Relaxed structures: Fm-3m CaS(100) on P4/nmm LaOF(001)

5 cells of CaS(100) on 5 of LaOF(001), with [03-1] along [120]; the film is strained by +1.0% and +1.0% in the plane and −0.1% along its normal. The learned potential PET-MAD placed the film on the substrate, for up to three pairs of terminations. DFT then relaxed up to 6 Å on each side of the interface, with the rest of the substrate held and the rest of the film rigid, and the same atoms of each slab alone.

The interface (35 Ca, 40 F, 40 La, 40 O and 35 S atoms), relaxed in r2SCAN+rVV10:
190
Lattice="4.0587 8.1174 0 -8.1174 4.0587 0 0 0 56" pbc="T T F"
F -8.092 4.056 7.16
F -4.033 4.056 7.16
F 0.025 4.056 7.16
F -4.033 8.115 7.16
F 0.025 8.115 7.16
La -0.001 2.022 8.516
La -4.06 6.081 8.516
La -0.001 6.081 8.516
La -4.06 10.14 8.516
La -0.001 10.14 8.516
O -2.03 2.029 9.671
O -6.089 6.087 9.671
O -2.03 6.087 9.671
O 2.029 6.087 9.671
O -2.03 10.146 9.671
O -0.001 0.001 9.911
O -4.059 4.059 9.911
O -0.001 4.06 9.911
O -4.059 8.118 9.911
O -0.001 8.118 9.911
La -6.094 4.058 11.05
La -2.035 4.058 11.05
La 2.024 4.058 11.05
La -2.035 8.117 11.05
La 2.024 8.117 11.05
F 0 0 12.711
F -2.029 2.029 12.711
F -4.059 4.059 12.711
F 0 4.059 12.711
F -6.088 6.088 12.711
F -2.029 6.088 12.711
F 2.029 6.088 12.711
F -4.059 8.117 12.711
F 0 8.117 12.711
F -2.029 10.147 12.711
La -4.059 2.029 14.355
La 0 2.029 14.355
La -4.059 6.088 14.355
La 0 6.088 14.355
La -4.059 10.147 14.355
O 0 0 15.61
O -2.029 2.029 15.61
O -4.059 4.059 15.61
O 0 4.059 15.61
O -6.088 6.088 15.61
O -2.029 6.088 15.61
O 2.029 6.088 15.61
O -4.059 8.117 15.61
O 0 8.117 15.61
O -2.029 10.147 15.61
La -6.088 4.059 16.864
La -2.029 4.059 16.864
La 2.029 4.059 16.864
La -2.029 8.117 16.864
La 2.029 8.117 16.864
F 0 0 18.508
F -2.029 2.029 18.508
F -4.059 4.059 18.508
F 0 4.059 18.508
F -6.088 6.088 18.508
F -2.029 6.088 18.508
F 2.029 6.088 18.508
F -4.059 8.117 18.508
F 0 8.117 18.508
F -2.029 10.147 18.508
La -4.059 2.029 20.152
La 0 2.029 20.152
La -4.059 6.088 20.152
La 0 6.088 20.152
La -4.059 10.147 20.152
O 0 0 21.407
O -2.029 2.029 21.407
O -4.059 4.059 21.407
O 0 4.059 21.407
O -6.088 6.088 21.407
O -2.029 6.088 21.407
O 2.029 6.088 21.407
O -4.059 8.117 21.407
O 0 8.117 21.407
O -2.029 10.147 21.407
La -6.088 4.059 22.661
La -2.029 4.059 22.661
La 2.029 4.059 22.661
La -2.029 8.117 22.661
La 2.029 8.117 22.661
F 0 0 24.305
F -2.029 2.029 24.305
F -4.059 4.059 24.305
F 0 4.059 24.305
F -6.088 6.088 24.305
F -2.029 6.088 24.305
F 2.029 6.088 24.305
F -4.059 8.117 24.305
F 0 8.117 24.305
F -2.029 10.147 24.305
La -0.001 2.027 25.917
La -4.019 6.08 25.959
La 0.008 6.132 25.964
La -4.061 10.1 25.956
La -0.049 10.149 25.962
O -2.041 2.034 27.182
O 0.004 4.062 27.194
O -6.081 6.082 27.185
O -1.981 6.069 27.173
O -4.071 8.064 27.173
O 4.051 8.1 27.167
O 0.014 8.164 27.175
O -2.081 10.154 27.175
O -4.064 4.058 27.332
O 2.032 6.085 27.332
La -1.974 4.038 28.422
La -6.168 4.08 28.434
La -6.103 8.057 28.424
La 2.06 8.19 28.434
La -2.027 8.107 28.591
F -0.003 1.868 29.397
F -2.575 5.896 29.789
F 0.184 7.539 29.775
F -4.227 8.602 29.795
F -1.516 10.304 29.783
S -2.793 2.429 31.59
S 0.457 4.748 31.571
S -5.328 5.559 31.611
S 3.587 7.282 31.631
Ca -0.005 1.954 31.672
Ca -2.469 5.295 31.895
Ca 0.732 7.612 31.893
Ca -4.793 8.482 31.904
Ca -1.599 10.82 31.903
S -2.026 8.059 32.03
S -0.005 1.963 34.594
Ca -2.821 2.366 34.582
Ca 0.402 4.777 34.584
Ca -5.304 5.612 34.587
Ca -4.47 11.319 34.585
S -2.445 5.188 34.662
S 0.825 7.632 34.664
Ca -2.031 8.05 34.707
S -4.895 8.46 34.667
S -1.617 10.909 34.669
Ca -0.004 1.96 37.461
S -2.845 2.366 37.461
S 0.402 4.801 37.461
Ca -2.439 5.207 37.461
S -5.28 5.613 37.461
Ca 0.808 7.642 37.461
S -2.033 8.048 37.461
Ca -4.874 8.454 37.461
Ca -1.627 10.889 37.461
S -4.468 11.295 37.461
S -0.004 1.96 40.3
Ca -2.845 2.366 40.3
Ca 0.402 4.801 40.3
S -2.439 5.207 40.3
Ca -5.28 5.613 40.3
S 0.808 7.642 40.3
Ca -2.033 8.048 40.3
S -4.874 8.454 40.3
S -1.627 10.889 40.3
Ca -4.468 11.295 40.3
Ca -0.004 1.96 43.139
S -2.845 2.366 43.139
S 0.402 4.801 43.139
Ca -2.439 5.207 43.139
S -5.28 5.613 43.139
Ca 0.808 7.642 43.139
S -2.033 8.048 43.139
Ca -4.874 8.454 43.139
Ca -1.627 10.889 43.139
S -4.468 11.295 43.139
S -0.002 1.96 45.954
Ca -2.84 2.366 45.989
Ca 0.407 4.801 45.989
S -2.437 5.207 45.954
Ca -5.275 5.613 45.989
S 0.81 7.642 45.954
Ca -2.028 8.048 45.989
S -4.873 8.454 45.954
S -1.626 10.889 45.954
Ca -4.464 11.295 45.989
Ca 0.002 1.958 48.735
Ca -2.433 5.205 48.735
Ca 0.814 7.64 48.735
Ca -4.868 8.452 48.735
Ca -1.622 10.887 48.735
S -2.84 2.365 48.819
S 0.407 4.8 48.819
S -5.275 5.612 48.819
S -2.028 8.047 48.819
S -4.463 11.294 48.819

The strained slab of Fm-3m CaS(100) alone (35 Ca and 35 S atoms), relaxed in r2SCAN+rVV10:
70
Lattice="4.0587 8.1174 0 -8.1174 4.0587 0 0 0 30.24" pbc="T T F"
S -2.846 2.354 6.6
S 0.402 4.79 6.602
S -5.281 5.601 6.602
S -2.034 8.036 6.601
S -4.469 11.283 6.604
Ca -0.003 1.948 6.687
Ca -2.439 5.195 6.686
Ca 0.809 7.628 6.687
Ca -4.874 8.441 6.688
Ca -1.625 10.875 6.686
Ca -2.846 2.354 9.432
Ca 0.4 4.789 9.433
Ca -5.282 5.601 9.433
Ca -2.034 8.036 9.433
Ca -4.47 11.283 9.434
S -0.006 1.949 9.466
S -2.442 5.195 9.464
S 0.806 7.631 9.465
S -4.876 8.443 9.466
S -1.63 10.877 9.464
Ca -0.007 1.95 12.282
S -2.848 2.355 12.282
S 0.399 4.791 12.282
Ca -2.442 5.196 12.282
S -5.284 5.602 12.282
Ca 0.804 7.632 12.282
S -2.037 8.037 12.282
Ca -4.878 8.443 12.282
Ca -1.631 10.879 12.282
S -4.472 11.284 12.282
S -0.007 1.95 15.121
Ca -2.848 2.355 15.121
Ca 0.399 4.791 15.121
S -2.442 5.196 15.121
Ca -5.284 5.602 15.121
S 0.804 7.632 15.121
Ca -2.037 8.037 15.121
S -4.878 8.443 15.121
S -1.631 10.879 15.121
Ca -4.472 11.284 15.121
Ca -0.007 1.95 17.961
S -2.848 2.355 17.961
S 0.399 4.791 17.961
Ca -2.442 5.196 17.961
S -5.284 5.602 17.961
Ca 0.804 7.632 17.961
S -2.037 8.037 17.961
Ca -4.878 8.443 17.961
Ca -1.631 10.879 17.961
S -4.472 11.284 17.961
S -0.006 1.949 20.775
Ca -2.844 2.355 20.81
Ca 0.403 4.79 20.81
S -2.441 5.196 20.775
Ca -5.279 5.602 20.81
S 0.806 7.631 20.775
Ca -2.032 8.037 20.81
S -4.876 8.443 20.775
S -1.629 10.878 20.775
Ca -4.467 11.284 20.81
Ca -0.002 1.947 23.557
S -2.843 2.354 23.64
S 0.404 4.79 23.64
Ca -2.437 5.194 23.557
S -5.278 5.602 23.64
Ca 0.81 7.629 23.557
S -2.031 8.037 23.64
Ca -4.872 8.441 23.557
Ca -1.625 10.876 23.557
S -4.466 11.284 23.64
